Relaxed structures from a DFT study of an adlayer of CH3O on Al/Ir-terminated IrAl(110)

They can include metastable forms and reference structures, such as a clean host or a free molecule. Learned potentials proposed many of the starting structures, and made any amorphous part.

A slab (Al32C13H39Ir32O13), relaxed in rev-vdW-DF2 with the first 32 atoms held:
129
Lattice="10.4141 0 0 -3.4714 9.8185 0 0 0 25" pbc="T T F"
Ir 0.868 1.227 6
Al 3.471 1.227 6
Ir 6.075 1.227 6
Al 8.678 1.227 6
Al 0 3.682 6
Ir 2.603 3.682 6
Al 5.207 3.682 6
Ir 7.81 3.682 6
Ir -0.868 6.136 6
Al 1.736 6.136 6
Ir 4.339 6.136 6
Al 6.943 6.136 6
Al -1.736 8.591 6
Ir 0.868 8.591 6
Al 3.471 8.591 6
Ir 6.075 8.591 6
Al 0 0 8.126
Ir 2.603 0 8.126
Al 5.207 0 8.126
Ir 7.81 0 8.126
Ir -0.868 2.455 8.126
Al 1.736 2.455 8.126
Ir 4.339 2.455 8.126
Al 6.943 2.455 8.126
Al -1.736 4.909 8.126
Ir 0.868 4.909 8.126
Al 3.471 4.909 8.126
Ir 6.075 4.909 8.126
Ir -2.603 7.364 8.126
Al 0 7.364 8.126
Ir 2.603 7.364 8.126
Al 5.207 7.364 8.126
Ir 0.835 1.247 10.214
Al 3.488 1.231 10.21
Ir 6.076 1.224 10.196
Al -0.041 3.694 10.241
Ir 2.595 3.671 10.22
Ir 7.804 3.654 10.187
Al 1.738 6.11 10.239
Ir 4.348 6.115 10.173
Ir -0.876 6.152 10.242
Al -1.723 8.646 10.249
Ir 0.893 8.591 10.226
Al 3.461 8.603 10.244
Ir 6.089 8.598 10.192
Al 8.687 1.185 10.347
Al 5.209 3.725 10.252
Al 6.976 6.094 10.252
Ir -2.578 7.409 12.139
Ir 2.852 -0.001 12.188
Ir 4.248 2.56 12.167
Ir 0.708 4.916 12.234
Ir 2.74 7.208 12.184
Ir 9.429 2.573 12.323
Ir 6.065 4.979 12.28
Al 5.233 7.384 12.251
Ir 4.214 9.78 12.338
Al 1.643 2.415 12.407
Al 6.848 2.447 12.388
Al 0.055 7.35 12.508
Al 3.607 5.007 13.181
Al 9.978 0.375 13.629
O 6.338 8.285 13.589
O 1.404 0.918 13.653
O 2.11 3.816 13.708
O 5.508 1.889 13.821
O 1.35 7.928 13.808
Al 5.001 0.011 13.918
O -1.23 6.869 13.857
Al -1.162 4.918 14.143
O -1.018 3.028 14.397
O 7.417 4.939 14.351
O 3.293 9.495 14.361
H 5.971 6.511 14.525
H 5.508 3.704 14.779
C 5.865 7.562 14.768
H 8.226 1.408 14.917
H 2.902 1.595 14.856
H 7.425 2.969 14.946
O 3.978 5.382 14.894
H 4.805 7.79 14.896
H -2.313 8.34 14.871
C 1.937 1.115 14.982
C 5.237 2.676 15.004
C -1.387 7.781 14.98
H -0.547 8.478 14.985
C 1.754 3.893 15.111
H 0.932 6.357 15.083
H 2.63 6.984 15.109
C 1.574 7.237 15.065
C 8.351 2.451 15.169
H 4.171 2.641 15.238
H 0.793 3.405 15.24
O 9.977 0.25 15.388
H 1.671 4.931 15.388
H 2.075 0.163 15.475
O 4.399 0.122 15.559
H 1.253 1.72 15.558
H 2.529 3.423 15.723
C 7.059 5.104 15.735
H 6.434 7.84 15.655
H 5.98 5.149 15.823
O -0.634 5.258 15.807
C 3.61 9.568 15.755
H 5.795 2.282 15.861
H -1.376 7.194 15.903
H 1.285 7.891 15.89
H 4.684 9.487 15.881
H 6.741 0.687 16.22
H 8.587 2.541 16.243
H 7.482 6.022 16.16
C 3.905 5.453 16.28
H 3.117 8.744 16.292
H 7.414 4.272 16.358
H 2.883 5.653 16.659
H 4.543 6.27 16.674
C 10.162 0.398 16.75
H 4.238 4.514 16.771
C 4.114 0.359 16.881
H 3.53 1.295 17.034
H -0.031 1.442 17.054
H -0.074 3.693 17.081
C -0.39 4.76 17.069
H -2.882 9.591 17.116
H 9.263 0.092 17.326
H 0.041 9.355 17.328
H 5.032 0.457 17.5
H 0.418 5.334 17.573
H -1.287 4.83 17.721

A slab (Al32C13H39Ir32O13), relaxed in rev-vdW-DF2 with the first 32 atoms held:
129
Lattice="10.4141 0 0 -3.4714 9.8185 0 0 0 25" pbc="T T F"
Ir 0.868 1.227 6
Al 3.471 1.227 6
Ir 6.075 1.227 6
Al 8.678 1.227 6
Al 0 3.682 6
Ir 2.603 3.682 6
Al 5.207 3.682 6
Ir 7.81 3.682 6
Ir -0.868 6.136 6
Al 1.736 6.136 6
Ir 4.339 6.136 6
Al 6.943 6.136 6
Al -1.736 8.591 6
Ir 0.868 8.591 6
Al 3.471 8.591 6
Ir 6.075 8.591 6
Al 0 0 8.126
Ir 2.603 0 8.126
Al 5.207 0 8.126
Ir 7.81 0 8.126
Ir -0.868 2.455 8.126
Al 1.736 2.455 8.126
Ir 4.339 2.455 8.126
Al 6.943 2.455 8.126
Al -1.736 4.909 8.126
Ir 0.868 4.909 8.126
Al 3.471 4.909 8.126
Ir 6.075 4.909 8.126
Ir -2.603 7.364 8.126
Al 0 7.364 8.126
Ir 2.603 7.364 8.126
Al 5.207 7.364 8.126
Ir 0.881 1.211 10.2
Al 3.482 1.24 10.226
Ir 6.095 1.227 10.221
Al -0.055 3.681 10.205
Ir 2.601 3.666 10.213
Al 5.215 3.728 10.225
Ir 7.798 3.664 10.188
Ir 4.32 6.114 10.174
Al 6.977 6.114 10.203
Ir 0.887 8.616 10.249
Ir 6.06 8.601 10.165
Al 8.699 1.193 10.267
Ir -0.88 6.144 10.253
Al 1.707 6.142 10.275
Al -1.696 8.649 10.278
Al 3.436 8.593 10.257
Ir 7.771 7.424 12.116
Ir 4.31 2.578 12.15
Ir 0.794 4.819 12.198
Ir 6.062 5.024 12.22
Al 5.238 7.407 12.245
Ir 3.098 0.065 12.334
Ir 9.512 2.437 12.263
Ir 2.733 7.221 12.25
Ir 4.323 9.778 12.263
Al 6.999 2.51 12.417
Al 1.682 2.338 12.476
Al 3.641 5.012 13.138
Al 0.355 6.707 13.545
O -1.028 7.869 13.485
O 6.269 8.545 13.586
O 2.233 3.784 13.729
O 5.663 1.991 13.77
Al 10.104 0.652 13.858
O 1.604 1.003 13.882
Al 5.087 0.04 13.954
O 7.55 4.852 14.032
Al -1.147 4.177 14.072
O 3.438 9.695 14.246
O 1.606 7.879 14.264
H 5.46 6.859 14.49
H 5.409 3.864 14.567
C 5.838 7.842 14.788
C -1.436 8.175 14.835
H -2.206 8.932 14.811
C 5.433 2.837 14.912
O 4.035 5.451 14.859
O -0.324 5.746 15.005
H 2.992 1.858 15.116
C 1.843 4.027 15.096
C 2.057 1.322 15.219
H 7.939 1.47 15.163
H 1.794 5.098 15.229
H 0.859 3.59 15.285
H -1.831 7.276 15.294
H 5.03 8.394 15.256
C 7.336 0.589 15.417
H 4.474 2.582 15.366
C 7.132 5.154 15.367
H 6.089 5.427 15.356
H 3.34 7.654 15.383
H -0.56 8.54 15.386
C 2.266 7.578 15.521
H 6.663 7.728 15.486
O 4.487 0.25 15.603
O 10.08 0.421 15.59
H 6.229 2.697 15.648
O 9.211 3.206 15.555
H 1.289 1.896 15.729
H 2.235 0.418 15.786
H 2.584 3.613 15.782
H 7.698 5.995 15.779
H 2.016 6.569 15.829
H 6.466 0.889 15.998
H 7.277 4.299 16.036
H 4.454 9.744 16.059
C 4.142 5.379 16.241
H 1.919 8.282 16.28
C -0.242 5.904 16.424
H 4.664 4.463 16.587
H 4.711 6.244 16.645
H 0.015 6.938 16.69
H 3.166 5.386 16.765
C 10.338 0.001 16.873
C 4.348 0.497 16.949
C 9.197 3.008 16.925
H 0.523 5.235 16.852
H -1.197 5.655 16.9
H -2.907 8.909 16.919
H 3.967 1.522 17.161
H 8.755 2.026 17.173
H -0.197 3.022 17.367
H 0.157 9.613 17.427
H 5.932 9.57 17.423
H 5.304 0.397 17.509
H 0.447 0.777 17.469
H 8.603 3.771 17.473

A slab (Al32C13H39Ir32O13), relaxed in rev-vdW-DF2 with the first 32 atoms held:
129
Lattice="10.4141 0 0 -3.4714 9.8185 0 0 0 25" pbc="T T F"
Ir 0.868 1.227 6
Al 3.471 1.227 6
Ir 6.075 1.227 6
Al 8.678 1.227 6
Al 0 3.682 6
Ir 2.603 3.682 6
Al 5.207 3.682 6
Ir 7.81 3.682 6
Ir -0.868 6.136 6
Al 1.736 6.136 6
Ir 4.339 6.136 6
Al 6.943 6.136 6
Al -1.736 8.591 6
Ir 0.868 8.591 6
Al 3.471 8.591 6
Ir 6.075 8.591 6
Al 0 0 8.126
Ir 2.603 0 8.126
Al 5.207 0 8.126
Ir 7.81 0 8.126
Ir -0.868 2.455 8.126
Al 1.736 2.455 8.126
Ir 4.339 2.455 8.126
Al 6.943 2.455 8.126
Al -1.736 4.909 8.126
Ir 0.868 4.909 8.126
Al 3.471 4.909 8.126
Ir 6.075 4.909 8.126
Ir -2.603 7.364 8.126
Al 0 7.364 8.126
Ir 2.603 7.364 8.126
Al 5.207 7.364 8.126
Ir 4.34 6.124 10.148
Ir 0.88 1.238 10.211
Al 3.51 1.224 10.197
Al 8.681 1.157 10.247
Al -0.042 3.686 10.195
Ir 2.591 3.676 10.208
Al 5.2 3.747 10.246
Al 1.725 6.099 10.241
Ir -0.921 6.176 10.25
Al -1.723 8.634 10.241
Ir 6.08 8.604 10.153
Ir 6.116 1.21 10.252
Ir 7.766 3.696 10.252
Al 6.931 6.161 10.311
Ir 0.923 8.555 10.252
Al 3.489 8.569 10.309
Ir -0.807 2.333 12.147
Ir 4.257 2.579 12.151
Ir 0.575 4.918 12.19
Ir 2.859 7.008 12.213
Ir 7.573 7.731 12.224
Ir -0.583 9.813 12.192
Ir 5.827 5.146 12.286
Ir 4.592 9.57 12.302
Al 6.908 2.434 12.423
Al 1.727 2.464 12.357
Al 0.002 7.372 12.554
Al 10.354 0.111 13.404
Al 3.529 4.81 13.386
Al 5.239 7.361 13.409
O 1.583 1.059 13.662
O 5.555 1.827 13.698
O 8.245 3.019 13.667
O 1.868 3.875 13.662
Al -1.487 4.996 13.764
O -1.355 6.949 13.842
O 1.381 7.763 13.83
Al 1.511 9.702 13.827
O 7.125 5.178 14.036
O 3.32 9.541 14.09
H 8.195 1.273 14.731
H 5.713 3.558 14.766
H 3.104 1.572 14.911
C 8.474 2.304 14.895
C 2.155 1.048 14.978
C 5.431 2.533 14.952
H 0.545 3.131 15.034
C 1.462 3.715 15.029
H 0.795 6.199 15.038
H 9.531 2.357 15.134
O 3.76 4.861 15.134
C 1.51 7.026 15.074
O 5.184 7.292 15.142
C -1.436 7.603 15.135
H 2.536 6.662 15.156
H -2.399 8.117 15.215
H -0.606 8.31 15.212
O 6.675 9.794 15.171
H 2.321 0.028 15.278
H 4.397 2.527 15.294
O -0.949 4.815 15.415
C 6.805 5.176 15.428
H 1.282 4.68 15.479
H 5.731 5.263 15.515
C 3.677 9.449 15.473
H 4.755 9.4 15.525
O 1.055 9.774 15.518
H 2.26 3.223 15.566
H 1.498 1.526 15.688
H 6.061 2.061 15.709
H 7.909 2.751 15.717
H 7.154 4.268 15.934
H 7.29 6.021 15.918
H -1.324 6.855 15.923
H 1.266 7.686 15.912
H 3.246 8.548 15.92
H 6.784 0.494 16.046
C 10.203 0.404 16.495
C 3.674 4.893 16.514
C 5.534 7.435 16.477
H -0.053 1.494 16.614
H 6.545 7.849 16.604
C 4.292 0.237 16.84
C -0.795 4.648 16.77
H 2.9 4.213 16.927
H 3.433 5.905 16.89
H 9.265 0.183 17.037
H 3.84 1.242 17.001
H -0.387 3.647 17.033
H 4.628 4.585 16.989
H 5.515 6.479 17.019
H 4.835 8.098 17.017
H -2.861 9.723 17.049
H -0.092 5.396 17.201
H 8.661 4.754 17.323
H 0.123 9.319 17.299
H 5.226 0.21 17.444
